Relaxed crystal structures

BaAg3P (I4/mmm), relaxed in r2SCAN:
{"group": "I4/mmm", "cell": {"a": 4.389, "c": 23.253}, "sites": [["Ba", "4e", 0, 0, 0.1909], ["Ag", "2a", 0, 0, 0], ["Ag", "2b", 0, 0, 0.5], ["Ag", "8g", 0, 0.5, 0.079], ["P", "4e", 0, 0, 0.3488]]}

BaAg3P (P3m1), relaxed in r2SCAN:
{"group": "P3m1", "cell": {"a": 4.554, "c": 19.325}, "sites": [["Ba", "1a", 0, 0, 0], ["Ba", "1a", 0, 0, 0.2301], ["Ba", "1a", 0, 0, 0.4596], ["P", "1b", "1/3", "2/3", 0.1102], ["Ag", "1c", "2/3", "1/3", 0.1132], ["P", "1c", "2/3", "1/3", 0.3396], ["Ag", "1b", "1/3", "2/3", 0.3443], ["P", "1b", "1/3", "2/3", 0.5612], ["Ag", "1c", "2/3", "1/3", 0.588], ["Ag", "1a", 0, 0, 0.6499], ["Ag", "1b", "1/3", "2/3", 0.6959], ["Ag", "1c", "2/3", "1/3", 0.7392], ["Ag", "1a", 0, 0, 0.7984], ["Ag", "1b", "1/3", "2/3", 0.8468], ["Ag", "1c", "2/3", "1/3", 0.8821]]}

BaAg3P (P3m1), relaxed in r2SCAN:
{"group": "P3m1", "cell": {"a": 4.55, "c": 95.511}, "sites": [["Ba", "1a", 0, 0, 0], ["Ba", "1a", 0, 0, 0.0465], ["Ba", "1a", 0, 0, 0.093], ["Ba", "1a", 0, 0, 0.1395], ["Ba", "1a", 0, 0, 0.186], ["Ba", "1a", 0, 0, 0.2325], ["Ba", "1a", 0, 0, 0.279], ["Ba", "1a", 0, 0, 0.3255], ["Ba", "1a", 0, 0, 0.372], ["Ba", "1a", 0, 0, 0.4185], ["Ba", "1a", 0, 0, 0.465], ["Ba", "1a", 0, 0, 0.5115], ["Ba", "1a", 0, 0, 0.558], ["Ba", "1a", 0, 0, 0.6046], ["Ba", "1a", 0, 0, 0.6512], ["P", "1b", "1/3", "2/3", 0.0232], ["Ag", "1c", "2/3", "1/3", 0.0231], ["P", "1c", "2/3", "1/3", 0.0696], ["Ag", "1b", "1/3", "2/3", 0.0697], ["P", "1b", "1/3", "2/3", 0.1161], ["Ag", "1c", "2/3", "1/3", 0.1162], ["P", "1c", "2/3", "1/3", 0.1626], ["Ag", "1b", "1/3", "2/3", 0.1627], ["P", "1b", "1/3", "2/3", 0.2091], ["Ag", "1c", "2/3", "1/3", 0.2092], ["P", "1c", "2/3", "1/3", 0.2556], ["Ag", "1b", "1/3", "2/3", 0.2557], ["P", "1b", "1/3", "2/3", 0.3021], ["Ag", "1c", "2/3", "1/3", 0.3022], ["P", "1c", "2/3", "1/3", 0.3486], ["Ag", "1b", "1/3", "2/3", 0.3487], ["P", "1b", "1/3", "2/3", 0.3951], ["Ag", "1c", "2/3", "1/3", 0.3952], ["P", "1c", "2/3", "1/3", 0.4416], ["Ag", "1b", "1/3", "2/3", 0.4417], ["P", "1b", "1/3", "2/3", 0.4881], ["Ag", "1c", "2/3", "1/3", 0.4882], ["P", "1c", "2/3", "1/3", 0.5345], ["Ag", "1b", "1/3", "2/3", 0.5347], ["P", "1b", "1/3", "2/3", 0.581], ["Ag", "1c", "2/3", "1/3", 0.5812], ["P", "1c", "2/3", "1/3", 0.6274], ["Ag", "1b", "1/3", "2/3", 0.6279], ["P", "1b", "1/3", "2/3", 0.6721], ["Ag", "1c", "2/3", "1/3", 0.6775], ["Ag", "1a", 0, 0, 0.6895], ["Ag", "1b", "1/3", "2/3", 0.6992], ["Ag", "1c", "2/3", "1/3", 0.7091], ["Ag", "1a", 0, 0, 0.7191], ["Ag", "1b", "1/3", "2/3", 0.729], ["Ag", "1c", "2/3", "1/3", 0.7392], ["Ag", "1a", 0, 0, 0.7491], ["Ag", "1b", "1/3", "2/3", 0.7589], ["Ag", "1c", "2/3", "1/3", 0.7691], ["Ag", "1a", 0, 0, 0.7791], ["Ag", "1b", "1/3", "2/3", 0.7888], ["Ag", "1c", "2/3", "1/3", 0.799], ["Ag", "1a", 0, 0, 0.8089], ["Ag", "1b", "1/3", "2/3", 0.8188], ["Ag", "1c", "2/3", "1/3", 0.8289], ["Ag", "1a", 0, 0, 0.8389], ["Ag", "1b", "1/3", "2/3", 0.8488], ["Ag", "1c", "2/3", "1/3", 0.8588], ["Ag", "1a", 0, 0, 0.869], ["Ag", "1b", "1/3", "2/3", 0.8788], ["Ag", "1c", "2/3", "1/3", 0.8887], ["Ag", "1a", 0, 0, 0.899], ["Ag", "1b", "1/3", "2/3", 0.9088], ["Ag", "1c", "2/3", "1/3", 0.9184], ["Ag", "1a", 0, 0, 0.9292], ["Ag", "1b", "1/3", "2/3", 0.939], ["Ag", "1c", "2/3", "1/3", 0.9477], ["Ag", "1a", 0, 0, 0.9597], ["Ag", "1b", "1/3", "2/3", 0.9698], ["Ag", "1c", "2/3", "1/3", 0.9766]]}

BaAg3P (P63/mmc), relaxed in r2SCAN:
{"group": "P6_3/mmc", "cell": {"a": 5.636, "c": 8.969}, "sites": [["Ba", "2b", 0, 0, 0.25], ["Ag", "6g", 0.5, 0, 0], ["P", "2c", "1/3", "2/3", 0.25]]}

KAg3P (P63/mmc), relaxed in r2SCAN:
{"group": "P6_3/mmc", "cell": {"a": 5.819, "c": 7.845}, "sites": [["K", "2b", 0, 0, 0.25], ["Ag", "6g", 0.5, 0, 0], ["P", "2c", "1/3", "2/3", 0.25]]}

BaAg3P (P3), relaxed in r2SCAN:
{"group": "P3", "cell": {"a": 7.719, "c": 33.479}, "sites": [["Ba", "1a", 0, 0, 0.0024], ["Ba", "1b", "1/3", "2/3", 0.0029], ["Ba", "1c", "2/3", "1/3", 0.003], ["Ba", "1a", 0, 0, 0.1375], ["Ba", "1b", "1/3", "2/3", 0.1375], ["Ba", "1c", "2/3", "1/3", 0.1375], ["Ba", "1a", 0, 0, 0.2722], ["Ba", "1b", "1/3", "2/3", 0.2722], ["Ba", "1c", "2/3", "1/3", 0.2722], ["Ba", "1a", 0, 0, 0.4069], ["Ba", "1b", "1/3", "2/3", 0.4069], ["Ba", "1c", "2/3", "1/3", 0.4069], ["Ba", "1a", 0, 0, 0.5427], ["Ba", "1b", "1/3", "2/3", 0.5415], ["Ba", "1c", "2/3", "1/3", 0.5405], ["P", "3d", 0.333, -0.0001, 0.0674], ["Ag", "3d", 0.6668, 0.0001, 0.0692], ["P", "3d", 0.6666, 0, 0.2023], ["Ag", "3d", 0.3333, 0, 0.2042], ["P", "3d", 0.3333, 0, 0.337], ["Ag", "3d", 0.6667, 0, 0.3389], ["P", "3d", 0.6667, 0.0002, 0.4716], ["Ag", "3d", 0.3323, -0.0006, 0.474], ["P", "3d", 0.3417, -0.0027, 0.6039], ["Ag", "3d", 0.7435, 0.003, 0.6286], ["Ag", "1b", "1/3", "2/3", 0.6373], ["Ag", "1c", "2/3", "1/3", 0.635], ["Ag", "1a", 0, 0, 0.6984], ["Ag", "3d", 0.4218, 0.137, 0.7006], ["Ag", "3d", 0.5711, 0.8596, 0.7049], ["Ag", "1b", "1/3", "2/3", 0.7741], ["Ag", "3d", 0.7644, 0.8089, 0.7719], ["Ag", "3d", 0.9022, 0.5195, 0.7724], ["Ag", "1c", "2/3", "1/3", 0.8444], ["Ag", "3d", 0.096, 0.4748, 0.8435], ["Ag", "3d", 0.2423, 0.1939, 0.8413], ["Ag", "1a", 0, 0, 0.9078], ["Ag", "3d", 0.4219, 0.1352, 0.9153], ["Ag", "3d", 0.5767, 0.8654, 0.915]]}

BaAg3P (Cmcm), relaxed in r2SCAN:
{"group": "Cmcm", "cell": {"a": 4.499, "b": 23.247, "c": 9.285}, "sites": [["Ag", "4a", 0, 0, 0], ["Ag", "8f", 0, 0.5423, 0.6091], ["Ag", "4c", 0, 0.5672, 0.25], ["P", "4c", 0, 0.119, 0.25], ["Ag", "4c", 0, 0.9022, 0.25], ["Ba", "8f", 0, 0.6701, 0.0087], ["Ag", "4c", 0, 0.2286, 0.25], ["P", "4c", 0, 0.7857, 0.25]]}

BaAg3P (Cmcm), relaxed in r2SCAN:
{"group": "Cmcm", "cell": {"a": 8.877, "b": 68.414, "c": 4.469}, "sites": [["Ba", "8g", 0.2445, 0.1065, 0.25], ["Ba", "8g", 0.2489, 0.3358, 0.25], ["Ba", "8g", 0.25, 0.7214, 0.25], ["Ag", "4c", 0, 0.0122, 0.25], ["Ag", "4c", 0, 0.0659, 0.25], ["Ag", "4c", 0, 0.1833, 0.25], ["Ag", "4c", 0, 0.2976, 0.25], ["Ag", "4c", 0, 0.4114, 0.25], ["Ag", "4c", 0, 0.4595, 0.25], ["Ag", "4c", 0, 0.5136, 0.25], ["Ag", "4c", 0, 0.5644, 0.25], ["Ag", "4c", 0, 0.6449, 0.25], ["Ag", "4c", 0, 0.7595, 0.25], ["Ag", "4c", 0, 0.8734, 0.25], ["Ag", "4c", 0, 0.9625, 0.25], ["Ag", "8g", 0.2397, 0.935, 0.25], ["Ag", "8g", 0.2421, 0.4868, 0.25], ["Ag", "8g", 0.2452, 0.0387, 0.25], ["P", "4c", 0, 0.1452, 0.25], ["P", "4c", 0, 0.2596, 0.25], ["P", "4c", 0, 0.3738, 0.25], ["P", "4c", 0, 0.6832, 0.25], ["P", "4c", 0, 0.7976, 0.25], ["P", "4c", 0, 0.912, 0.25]]}

BaAg3P (Cmcm), no spin, relaxed in r2SCAN:
{"group": "Cmcm", "cell": {"a": 8.896, "b": 90.947, "c": 4.474}, "sites": [["Ba", "8g", 0.2443, 0.0992, 0.25], ["Ba", "8g", 0.2488, 0.3575, 0.25], ["Ba", "8g", 0.25, 0.1855, 0.25], ["Ba", "8g", 0.25, 0.2715, 0.25], ["Ag", "4c", 0, 0.4903, 0.25], ["Ag", "4c", 0, 0.9901, 0.25], ["Ag", "8g", 0.2494, 0.5096, 0.25], ["Ag", "4c", 0, 0.0288, 0.25], ["Ag", "4c", 0, 0.5294, 0.25], ["Ag", "8g", 0.2555, 0.9707, 0.25], ["Ag", "4c", 0, 0.4503, 0.25], ["Ag", "4c", 0, 0.9523, 0.25], ["Ag", "8g", 0.2537, 0.5484, 0.25], ["Ag", "4c", 0, 0.0689, 0.25], ["Ag", "4c", 0, 0.5676, 0.25], ["Ag", "8g", 0.2409, 0.932, 0.25], ["Ag", "4c", 0, 0.4142, 0.25], ["P", "4c", 0, 0.9147, 0.25], ["P", "4c", 0, 0.386, 0.25], ["Ag", "4c", 0, 0.8857, 0.25], ["Ag", "4c", 0, 0.628, 0.25], ["P", "4c", 0, 0.1283, 0.25], ["Ag", "4c", 0, 0.1569, 0.25], ["P", "4c", 0, 0.6568, 0.25], ["Ag", "4c", 0, 0.3288, 0.25], ["P", "4c", 0, 0.8288, 0.25], ["P", "4c", 0, 0.3002, 0.25], ["Ag", "4c", 0, 0.8002, 0.25], ["Ag", "4c", 0, 0.7142, 0.25], ["P", "4c", 0, 0.2142, 0.25], ["Ag", "4c", 0, 0.2428, 0.25], ["P", "4c", 0, 0.7428, 0.25]]}
